Relaxed structures from a DFT study of Ta on Ge's site in GeSi3 (P-4m2)

They can include metastable forms and reference structures, such as a clean host or a free molecule. Learned potentials proposed many of the starting structures, and made any amorphous part.

A periodic cell (Ge23Si72Ta, atomic moments summing to 0.6 μB), relaxed in r2SCAN:
96
Lattice="7.7711 0 -10.9852 3.8855 11.6566 -5.4926 7.7711 3.8855 10.9852" pbc="T T T"
Si 9.697 9.701 -13.694
Si 9.709 7.758 -12.367
Si 9.712 11.664 -12.372
Si 13.594 11.652 -12.38
Ge 11.653 7.766 -10.97
Ge 11.656 11.657 -10.979
Si 7.769 5.829 -9.574
Si 11.655 5.827 -9.569
Si 7.78 9.703 -9.607
Si 11.654 9.72 -9.575
Si 15.531 13.588 -9.597
Si 7.772 2.012 -9.499
Si 5.811 1.966 -8.195
Si 9.73 1.959 -8.197
Si 5.827 5.829 -8.235
Si 9.711 5.823 -8.23
Si 9.704 9.713 -8.244
Si 13.598 9.713 -8.238
Si 13.603 13.596 -8.234
Si 5.89 11.65 -6.981
Si 5.819 3.907 -6.868
Si 9.721 3.899 -6.859
Si 5.835 7.776 -6.896
Si 9.702 7.778 -6.898
Si 13.598 7.775 -6.894
Si 9.703 11.654 -6.887
Si 13.599 11.656 -6.889
Ge 3.884 0 -5.492
Ge 3.882 3.904 -5.481
Ge 7.767 3.89 -5.476
Ge 11.662 3.895 -5.475
Ge 7.769 7.769 -5.488
Ge 11.646 7.782 -5.51
Ge 7.764 11.652 -5.467
Ge 11.651 11.658 -5.491
Ge 15.543 11.658 -5.489
Si 7.769 1.945 -4.076
Si 3.893 1.957 -4.101
Si 3.889 5.835 -4.076
Si 7.773 5.835 -4.073
Si 11.647 5.857 -4.102
Si 7.762 9.705 -4.075
Si 11.651 9.717 -4.091
Si 15.545 9.717 -4.087
Si 11.655 13.603 -4.086
Si 15.548 13.599 -4.079
Si 3.887 9.642 -4.007
Si 13.586 5.852 -2.78
Si 13.598 9.706 -2.753
Si 5.823 1.94 -2.738
Si 1.946 5.829 -2.744
Si 5.83 5.831 -2.732
Si 9.721 5.83 -2.739
Si 5.843 9.683 -2.704
Si 9.711 9.707 -2.745
Si 9.713 13.597 -2.744
Si 13.599 13.594 -2.747
Si 13.53 3.886 -1.488
Si 1.948 3.885 -1.403
Si 5.823 3.886 -1.394
Si 9.716 3.888 -1.395
Si 5.842 7.757 -1.358
Si 9.714 7.771 -1.39
Si 13.597 7.77 -1.403
Si 13.598 11.65 -1.407
Si 9.71 11.653 -1.403
Ge 3.881 3.885 0.005
Ge 7.773 3.887 0.004
Ge 11.657 3.888 0.021
Ta 15.54 3.884 0
Ge 7.785 7.761 0.026
Ge 11.661 7.77 0.003
Ge 15.543 7.783 -0.015
Ge 7.764 11.646 -0.01
Ge 15.542 11.644 -0.008
Ge 11.656 11.653 -0.009
Si 3.878 1.952 1.417
Si 7.78 5.825 1.422
Si 11.665 5.839 1.417
Si 7.772 9.719 1.411
Si 11.658 9.72 1.405
Si 11.658 13.596 1.393
Si 9.715 9.712 2.746
Si 9.7 13.571 2.711
Si 13.62 13.575 2.707
Si 5.83 5.824 2.752
Si 9.722 5.824 2.757
Si 5.826 3.886 4.099
Si 9.717 3.883 4.093
Si 9.717 7.776 4.096
Si 9.708 11.657 4.09
Ge 7.774 3.884 5.49
Ge 7.77 7.775 5.486
Ge 11.656 11.645 5.478
Si 7.77 5.838 6.884
Si 9.723 5.849 8.207

A periodic cell (Ge11Si36Ta, charge +1), relaxed in HSE06:
48
Lattice="-3.8855 -7.7711 -5.4926 3.8855 -7.7711 5.4926 -7.7711 3.8855 5.4926" pbc="T T T"
Si -2.023 -9.685 -2.804
Si -2.018 -5.833 -2.805
Si -5.961 -5.801 -2.679
Si -1.982 -11.645 -1.434
Si -5.87 -7.769 -1.387
Si -1.984 -7.755 -1.432
Si -5.953 -3.856 -1.374
Si -2.043 -3.899 -1.415
Ge -0.03 -7.775 0.003
Ge -3.908 -7.747 -0.019
Ge -0.053 -4.006 -0.046
Ge -7.931 -3.871 0.032
Ge -3.978 -3.884 0.018
Ta -11.022 -3.875 0.499
Si -0.206 -13.412 1.418
Si -3.862 -9.688 1.361
Si -7.822 -5.839 1.392
Si -3.908 -5.828 1.404
Si -0.217 -2.112 1.394
Si -7.827 -1.91 1.39
Si -3.938 -1.935 1.397
Si 0.035 -9.664 1.475
Si 0.027 -5.888 1.466
Si -5.818 -9.64 2.656
Si -5.86 -5.82 2.738
Si -5.879 -1.954 2.739
Si -1.953 -9.701 2.752
Si 2.002 -5.9 2.849
Si -1.953 -5.835 2.756
Si -2.067 -1.978 2.827
Si 1.997 -9.659 2.858
Si -5.907 -11.649 3.854
Si -5.812 -7.761 4.071
Si -1.866 -7.772 4.097
Si -5.859 -3.89 4.09
Si -1.989 -3.922 4.137
Si -5.869 -0.009 4.067
Si 2.33 -7.782 4.365
Ge -7.777 -7.649 5.444
Ge -3.854 -7.767 5.466
Ge 0.141 -7.793 5.469
Ge -3.934 -3.903 5.52
Ge -0.015 -3.881 5.494
Ge -3.942 -0.003 5.486
Si -0.021 -5.853 6.844
Si -3.934 -5.854 6.888
Si -3.919 -1.939 6.886
Si -1.963 -5.893 8.155

A periodic cell (Ge11Si36Ta, net moment 1 μB), relaxed in HSE06:
48
Lattice="-3.8855 -7.7711 -5.4926 3.8855 -7.7711 5.4926 -7.7711 3.8855 5.4926" pbc="T T T"
Ta -3.879 -7.757 -5.432
Si -1.92 -9.736 -2.702
Si -5.855 -5.803 -2.701
Si -1.915 -5.79 -2.703
Si -1.941 -11.683 -1.398
Si -5.823 -7.765 -1.392
Si -1.927 -7.761 -1.407
Si -5.873 -3.872 -1.366
Si -1.956 -3.856 -1.376
Ge -3.865 -7.753 -0.01
Ge 0.002 -7.772 0.005
Ge -7.827 -3.875 0.032
Ge -3.903 -3.881 0.016
Si -3.862 -9.697 1.368
Si -0.011 -9.742 1.369
Si -7.786 -5.839 1.399
Si -3.882 -5.827 1.403
Si -0.003 -5.807 1.366
Si -7.784 -1.922 1.401
Si -3.878 -1.944 1.405
Si 0.004 -13.491 1.512
Si 0.002 -2.03 1.505
Si -5.808 -9.697 2.689
Si -1.939 -9.724 2.744
Si -5.834 -5.834 2.737
Si -1.931 -5.821 2.742
Si -5.832 -1.941 2.738
Si -1.968 -1.962 2.796
Si -5.808 -11.66 3.982
Si 1.924 -7.782 3.99
Si -5.808 -7.786 4.062
Si -1.914 -7.775 4.071
Si -5.836 -3.89 4.077
Si -1.964 -3.905 4.118
Si -5.817 0.007 4.064
Ge -7.758 -7.8 5.452
Ge -3.866 -7.777 5.465
Ge 0.036 -7.785 5.484
Ge -3.908 -3.906 5.501
Ge 0.002 -3.888 5.493
Ge -7.765 0.033 5.459
Ge -3.888 -0.001 5.485
Si -3.894 -5.854 6.875
Si 0.021 -5.841 6.867
Si -3.889 -1.946 6.87
Si -5.847 -5.865 8.195
Si -1.926 -5.854 8.183
Si -5.841 -1.923 8.195

A periodic cell (Ge11Si36Ta, charge -1, net moment 2 μB), relaxed in HSE06:
48
Lattice="-3.8855 -7.7711 -5.4926 3.8855 -7.7711 5.4926 -7.7711 3.8855 5.4926" pbc="T T T"
Si -1.928 -9.737 -2.711
Si -5.837 -5.803 -2.709
Si -1.921 -5.785 -2.71
Si -1.933 -11.685 -1.408
Si -5.826 -7.767 -1.402
Si -1.928 -7.76 -1.421
Si -5.838 -3.873 -1.371
Si -1.932 -3.853 -1.389
Ta -0.008 -15.531 0.004
Ge -7.769 -7.767 -0.002
Ge -3.865 -7.756 -0.019
Ge -0.01 -7.77 0.003
Ge -7.781 -3.874 0.02
Ge -3.874 -3.874 0.014
Si -3.865 -9.701 1.364
Si -0.012 -9.734 1.362
Si -7.781 -5.83 1.405
Si -3.883 -5.827 1.4
Si -0.013 -5.812 1.363
Si -7.78 -1.93 1.407
Si -3.876 -1.935 1.408
Si 0.01 -13.538 1.494
Si 0.004 -1.989 1.485
Si -5.8 -9.704 2.701
Si -1.939 -9.723 2.741
Si 1.913 -9.744 2.705
Si -5.833 -5.833 2.746
Si -1.938 -5.828 2.747
Si -5.828 -1.937 2.746
Si -1.953 -1.969 2.79
Si -5.772 -11.659 4.01
Si 1.884 -7.781 3.988
Si -5.834 -7.787 4.067
Si -1.949 -7.781 4.078
Si -5.835 -3.887 4.086
Si -1.964 -3.906 4.118
Si -5.823 0.01 4.074
Ge -7.772 -7.801 5.479
Ge -3.894 -7.778 5.477
Ge 0.004 -7.784 5.469
Ge -3.904 -3.906 5.515
Ge 0.011 -3.897 5.489
Ge -7.765 0.033 5.485
Si -3.893 -5.854 6.893
Si 0.024 -5.85 6.871
Si -3.889 -1.94 6.884
Si -1.914 -5.845 8.198
Si -5.857 -1.927 8.194

A periodic cell (Ge11Si36Ta, charge -3), relaxed in HSE06:
48
Lattice="-3.8855 -7.7711 -5.4926 3.8855 -7.7711 5.4926 -7.7711 3.8855 5.4926" pbc="T T T"
Si -1.934 -9.733 -2.69
Si -5.822 -5.795 -2.694
Si -1.921 -5.756 -2.689
Si -1.915 -11.682 -1.393
Si -5.817 -7.752 -1.394
Si -1.927 -7.742 -1.429
Si -5.856 -3.861 -1.358
Si -1.907 -3.833 -1.368
Ge -3.871 -11.655 0.006
Ge 0.012 -11.736 0.02
Ge -7.756 -7.762 0.013
Ge -0.025 -7.756 0.017
Ge -3.854 -7.74 -0.011
Ge -7.804 -3.857 0.031
Ge -3.87 -3.864 0.014
Ge 0.023 -3.778 0.034
Si -0.015 -9.745 1.337
Si -0.01 -5.777 1.343
Si -3.869 -9.679 1.371
Si -7.79 -5.821 1.415
Si -3.884 -5.815 1.412
Si -7.786 -1.918 1.42
Si -3.862 -1.936 1.429
Si 0.021 -13.619 1.5
Si 0.027 -1.844 1.46
Si 1.905 -9.76 2.696
Si -5.799 -9.708 2.723
Si 1.907 -5.795 2.705
Si -1.93 -9.709 2.75
Si -5.841 -5.838 2.762
Si -1.926 -5.819 2.756
Si -5.827 -1.917 2.762
Si -1.916 -1.95 2.797
Si 1.843 -7.787 3.95
Si -5.826 -11.652 4.057
Si -5.832 -7.788 4.085
Si -1.93 -7.771 4.096
Si -5.851 -3.878 4.091
Si -1.97 -3.891 4.123
Si -5.818 0.027 4.091
Ta 3.798 -7.716 5.433
Ge -3.884 -7.765 5.49
Ge 0.023 -7.785 5.494
Ge -3.909 -3.899 5.516
Si -3.889 -5.839 6.902
Si 0.027 -5.843 6.881
Si -3.891 -1.937 6.894
Si -1.907 -5.825 8.217

A periodic cell (Ge11Si36Ta, charge -2, net moment 1 μB), relaxed in HSE06:
48
Lattice="-3.8855 -7.7711 -5.4926 3.8855 -7.7711 5.4926 -7.7711 3.8855 5.4926" pbc="T T T"
Si -1.931 -9.738 -2.7
Si -5.833 -5.807 -2.715
Si -1.922 -5.778 -2.703
Si -1.925 -11.685 -1.395
Si -5.812 -7.766 -1.411
Si -1.933 -7.756 -1.429
Si -5.839 -3.872 -1.378
Si -1.912 -3.852 -1.379
Ge 0.006 -11.732 0.014
Ge -7.751 -7.773 0.005
Ge -3.862 -7.754 -0.015
Ge -0.024 -7.771 0.008
Ge -7.781 -3.871 0.015
Ge -3.872 -3.879 0.009
Si -0.014 -9.747 1.339
Si -0.011 -5.802 1.342
Si -3.868 -9.691 1.372
Si -7.788 -5.829 1.402
Si -3.888 -5.829 1.405
Si -7.782 -1.931 1.408
Si -3.874 -1.946 1.413
Si 0.014 -13.63 1.494
Si 0.012 -1.897 1.481
Si 1.904 -9.763 2.699
Si -5.804 -9.696 2.713
Si -1.93 -9.716 2.742
Si -1.932 -5.834 2.742
Si 1.906 -5.802 2.706
Si -5.843 -5.843 2.752
Si -1.94 -1.965 2.785
Si -5.83 -1.928 2.752
Si -5.774 -11.658 4.005
Si 1.859 -7.788 3.95
Si -5.829 -7.786 4.085
Si -1.935 -7.778 4.084
Si -5.854 -3.887 4.082
Si -1.974 -3.909 4.108
Si -5.814 0.012 4.09
Ge -3.881 -7.773 5.486
Ge 0.014 -7.792 5.479
Ge -3.914 -3.904 5.509
Ge 0.002 -3.888 5.491
Ge -7.751 0.074 5.514
Si -3.894 -5.843 6.898
Si 0.019 -5.849 6.868
Si -3.894 -1.948 6.89
Si -1.914 -5.849 8.207
Ta -3.922 -3.871 10.914

A periodic cell (Ge11Si36Ta, charge +1), relaxed in DD-RSH-CAM:
48
Lattice="-3.8855 -7.7711 -5.4926 3.8855 -7.7711 5.4926 -7.7711 3.8855 5.4926" pbc="T T T"
Si -2.027 -9.685 -2.809
Si -2.021 -5.832 -2.81
Si -5.964 -5.802 -2.679
Si -1.981 -11.644 -1.442
Si -5.869 -7.769 -1.393
Si -1.985 -7.754 -1.443
Si -5.957 -3.856 -1.379
Si -2.046 -3.899 -1.423
Ge -0.032 -7.776 0.001
Ge -3.906 -7.746 -0.02
Ge -0.055 -4.01 -0.048
Ge -7.936 -3.871 0.031
Ge -3.981 -3.885 0.018
Ta -11.014 -3.875 0.51
Si -0.21 -13.413 1.418
Si -3.861 -9.687 1.365
Si -7.823 -5.838 1.397
Si -3.908 -5.829 1.41
Si -0.222 -2.112 1.392
Si -7.828 -1.909 1.394
Si -3.938 -1.934 1.399
Si 0.038 -9.662 1.483
Si 0.03 -5.89 1.474
Si -5.818 -9.642 2.657
Si -5.861 -5.82 2.738
Si -5.879 -1.953 2.738
Si -1.952 -9.702 2.752
Si -1.951 -5.835 2.757
Si -2.07 -1.978 2.826
Si 1.998 -9.654 2.864
Si 2.003 -5.906 2.857
Si -5.917 -11.65 3.855
Si -5.81 -7.762 4.066
Si -1.86 -7.772 4.092
Si -5.86 -3.889 4.084
Si -1.99 -3.922 4.133
Si -5.87 -0.008 4.062
Si 2.347 -7.783 4.372
Ge -7.776 -7.646 5.443
Ge -3.85 -7.766 5.464
Ge 0.15 -7.793 5.464
Ge -3.935 -3.903 5.522
Ge -0.014 -3.88 5.493
Ge -3.942 -0.004 5.486
Si -0.022 -5.854 6.846
Si -3.937 -5.854 6.895
Si -3.92 -1.939 6.893
Si -1.963 -5.892 8.154

A periodic cell (Ge11Si36Ta, net moment 1 μB), relaxed in DD-RSH-CAM:
48
Lattice="-3.8855 -7.7711 -5.4926 3.8855 -7.7711 5.4926 -7.7711 3.8855 5.4926" pbc="T T T"
Ta -3.879 -7.756 -5.423
Si -1.921 -9.736 -2.703
Si -5.856 -5.803 -2.702
Si -1.916 -5.791 -2.704
Si -1.941 -11.683 -1.404
Si -5.822 -7.765 -1.398
Si -1.926 -7.761 -1.413
Si -5.878 -3.872 -1.37
Si -1.96 -3.857 -1.38
Ge -3.864 -7.753 -0.01
Ge 0.002 -7.772 0.006
Ge -7.836 -3.876 0.033
Ge -3.906 -3.882 0.017
Si -3.862 -9.697 1.374
Si -0.011 -9.743 1.374
Si -7.786 -5.84 1.403
Si -3.881 -5.828 1.41
Si -0.002 -5.805 1.371
Si -7.785 -1.921 1.404
Si -3.878 -1.943 1.409
Si 0.002 -13.492 1.515
Si 0.002 -2.027 1.506
Si -5.81 -9.698 2.691
Si -1.939 -9.725 2.745
Si -5.835 -5.834 2.737
Si -1.93 -5.82 2.742
Si -5.832 -1.941 2.736
Si -1.968 -1.961 2.795
Si -5.821 -11.66 3.981
Si 1.938 -7.782 3.99
Si -5.805 -7.786 4.056
Si -1.909 -7.775 4.065
Si -5.836 -3.89 4.071
Si -1.965 -3.903 4.113
Si -5.817 0.006 4.057
Ge -7.756 -7.801 5.45
Ge -3.862 -7.777 5.464
Ge 0.044 -7.785 5.482
Ge -3.909 -3.906 5.502
Ge 0.003 -3.888 5.493
Ge -7.765 0.035 5.456
Ge -3.888 -0.002 5.485
Si -3.894 -5.855 6.88
Si 0.02 -5.842 6.871
Si -3.89 -1.946 6.875
Si -5.846 -5.866 8.197
Si -1.926 -5.854 8.184
Si -5.84 -1.924 8.196

A periodic cell (Ge11Si36Ta, charge -1, net moment 2 μB), relaxed in DD-RSH-CAM:
48
Lattice="-3.8855 -7.7711 -5.4926 3.8855 -7.7711 5.4926 -7.7711 3.8855 5.4926" pbc="T T T"
Si -1.927 -9.736 -2.711
Si -5.842 -5.807 -2.714
Si -1.918 -5.781 -2.711
Si -1.935 -11.682 -1.404
Si -5.82 -7.769 -1.408
Si -1.929 -7.757 -1.429
Si -5.844 -3.876 -1.376
Si -1.927 -3.855 -1.383
Ge -3.862 -7.756 -0.018
Ge -0.01 -7.771 0.003
Ge -7.789 -3.873 0.017
Ge -3.878 -3.882 0.01
Si -3.868 -9.695 1.377
Si -0.01 -9.741 1.36
Si -7.782 -5.833 1.402
Si -3.884 -5.83 1.408
Si -0.007 -5.807 1.362
Si -7.78 -1.927 1.404
Si -3.877 -1.943 1.407
Si 0.011 -13.554 1.499
Si 0.005 -1.969 1.488
Si -5.805 -9.705 2.71
Si -1.936 -9.723 2.741
Si 1.914 -9.75 2.706
Si -5.837 -5.836 2.744
Si -1.933 -5.828 2.743
Si 1.916 -5.812 2.708
Si -5.829 -1.935 2.741
Si -1.954 -1.967 2.785
Si -5.789 -11.659 4.014
Si 1.889 -7.786 3.985
Si -5.827 -7.785 4.07
Si -1.938 -7.779 4.074
Si -5.839 -3.886 4.076
Si -1.97 -3.905 4.11
Si -5.818 0.009 4.071
Ge -7.769 -7.817 5.481
Ge -3.884 -7.771 5.477
Ge 0.013 -7.787 5.472
Ta 3.867 -7.756 5.492
Ge -3.908 -3.906 5.51
Ge 0.001 -3.887 5.491
Ge -7.757 0.048 5.49
Ge -3.879 -0.004 5.491
Si -3.892 -5.849 6.898
Si 0.017 -5.847 6.87
Si -3.891 -1.947 6.891
Si -1.916 -5.843 8.203

A periodic cell (Ge11Si36Ta, charge -3), relaxed in DD-RSH-CAM:
48
Lattice="-3.8855 -7.7711 -5.4926 3.8855 -7.7711 5.4926 -7.7711 3.8855 5.4926" pbc="T T T"
Si -1.932 -9.732 -2.688
Si -5.823 -5.796 -2.692
Si -1.919 -5.755 -2.688
Si -1.916 -11.683 -1.396
Si -5.816 -7.752 -1.398
Si -1.926 -7.741 -1.434
Si -5.857 -3.86 -1.363
Si -1.91 -3.831 -1.371
Ge -3.872 -11.654 0.007
Ge 0.013 -11.743 0.019
Ge -7.755 -7.762 0.013
Ge -0.024 -7.756 0.017
Ge -3.853 -7.74 -0.01
Ge -7.806 -3.859 0.033
Ge -3.872 -3.865 0.016
Ge 0.023 -3.771 0.033
Si -0.015 -9.749 1.341
Si -0.011 -5.774 1.346
Si -3.87 -9.679 1.376
Si -7.788 -5.822 1.421
Si -3.885 -5.816 1.419
Si -7.785 -1.918 1.423
Si -3.863 -1.936 1.435
Si 0.021 -13.623 1.506
Si 0.029 -1.839 1.465
Si 1.907 -9.761 2.696
Si -5.801 -9.708 2.724
Si 1.907 -5.793 2.705
Si -1.93 -9.71 2.751
Si -5.84 -5.84 2.765
Si -1.926 -5.819 2.757
Si -5.827 -1.917 2.762
Si -1.915 -1.948 2.797
Si 1.841 -7.787 3.944
Si -5.827 -11.653 4.053
Si -5.83 -7.789 4.081
Si -1.927 -7.771 4.089
Si -5.852 -3.878 4.084
Si -1.97 -3.89 4.117
Si -5.818 0.027 4.086
Ta 3.794 -7.714 5.426
Ge -3.88 -7.764 5.488
Ge 0.024 -7.785 5.496
Ge -3.91 -3.898 5.514
Si -3.889 -5.838 6.905
Si 0.027 -5.841 6.885
Si -3.892 -1.937 6.897
Si -1.908 -5.826 8.217

A periodic cell (Ge11Si36Ta, charge -2, net moment 1 μB), relaxed in DD-RSH-CAM:
48
Lattice="-3.8855 -7.7711 -5.4926 3.8855 -7.7711 5.4926 -7.7711 3.8855 5.4926" pbc="T T T"
Si -1.931 -9.738 -2.699
Si -5.833 -5.807 -2.713
Si -1.921 -5.777 -2.702
Si -1.926 -11.686 -1.399
Si -5.812 -7.766 -1.416
Si -1.933 -7.755 -1.436
Si -5.842 -3.871 -1.382
Si -1.914 -3.851 -1.382
Ge 0.007 -11.739 0.013
Ge -7.75 -7.774 0.005
Ge -3.861 -7.753 -0.015
Ge -0.024 -7.771 0.009
Ge -7.783 -3.872 0.018
Ge -3.874 -3.881 0.011
Si -0.014 -9.751 1.342
Si -0.011 -5.798 1.346
Si -3.868 -9.69 1.377
Si -7.788 -5.83 1.407
Si -3.888 -5.83 1.412
Si -7.782 -1.93 1.412
Si -3.874 -1.946 1.418
Si 0.014 -13.635 1.498
Si 0.012 -1.891 1.485
Si 1.905 -9.765 2.699
Si -5.805 -9.696 2.714
Si -1.93 -9.716 2.742
Si -1.931 -5.834 2.743
Si 1.906 -5.801 2.706
Si -5.843 -5.844 2.753
Si -1.94 -1.965 2.787
Si -5.831 -1.928 2.752
Si 1.86 -7.789 3.946
Si -5.775 -11.658 4
Si -5.827 -7.787 4.08
Si -1.932 -7.779 4.077
Si -5.855 -3.886 4.076
Si -1.975 -3.91 4.103
Si -5.812 0.012 4.084
Ge -3.877 -7.772 5.485
Ge 0.016 -7.792 5.481
Ge -3.915 -3.904 5.509
Ge 0.001 -3.887 5.492
Ge -7.75 0.081 5.512
Si -3.894 -5.843 6.902
Si 0.019 -5.848 6.873
Si -3.895 -1.948 6.894
Si -1.914 -5.849 8.208
Ta -3.922 -3.871 10.907
